Relaxed structures: P63/mmc Co(0001) on P63mc InN(0001)A

9 cells of Co(0001) on 4 of InN(0001)A, with [1-210] along [11-20]; the film is strained by −4.3% and −4.3% in the plane and +4.7% along its normal. The learned potential PET-MAD placed the film on the substrate, for up to three pairs of terminations. DFT then relaxed up to 6 Å on each side of the interface, with the rest of the substrate held and the rest of the film rigid, and the same atoms of each slab alone.

The strained slab of P63/mmc Co(0001) alone (Co54), relaxed in r2SCAN+rVV10:
54
Lattice="7.0808 0 0 -3.5404 6.1322 0 0 0 24" pbc="T T F"
Co 1.759 0.344 6.924
Co 4.119 0.344 6.924
Co 6.479 0.344 6.924
Co 0.578 2.388 6.924
Co 2.939 2.388 6.924
Co 5.299 2.388 6.924
Co -0.602 4.432 6.924
Co 1.759 4.432 6.924
Co 4.119 4.432 6.924
Co -0.603 1.708 8.916
Co 1.758 1.708 8.916
Co 4.118 1.708 8.916
Co -1.783 3.752 8.916
Co 0.578 3.752 8.916
Co 2.938 3.752 8.916
Co -2.963 5.796 8.916
Co -0.603 5.796 8.916
Co 1.758 5.796 8.916
Co 1.757 0.345 11.014
Co 4.117 0.345 11.014
Co 6.478 0.345 11.014
Co 0.577 2.389 11.014
Co 2.937 2.389 11.014
Co 5.297 2.389 11.014
Co -0.603 4.433 11.014
Co 1.757 4.433 11.014
Co 4.117 4.433 11.014
Co -0.606 1.71 13.048
Co 1.754 1.71 13.048
Co 4.114 1.71 13.048
Co -1.786 3.754 13.048
Co 0.574 3.754 13.048
Co 2.934 3.754 13.048
Co -2.967 5.798 13.048
Co -0.606 5.798 13.048
Co 1.754 5.798 13.048
Co 1.754 0.347 15.144
Co 4.114 0.347 15.144
Co 6.474 0.347 15.144
Co 0.574 2.391 15.144
Co 2.934 2.391 15.144
Co 5.294 2.391 15.144
Co -0.606 4.435 15.144
Co 1.754 4.435 15.144
Co 4.114 4.435 15.144
Co -0.606 1.71 17.24
Co 1.754 1.71 17.24
Co 4.114 1.71 17.24
Co -1.786 3.754 17.24
Co 0.574 3.754 17.24
Co 2.934 3.754 17.24
Co -2.967 5.798 17.24
Co -0.606 5.798 17.24
Co 1.754 5.798 17.24
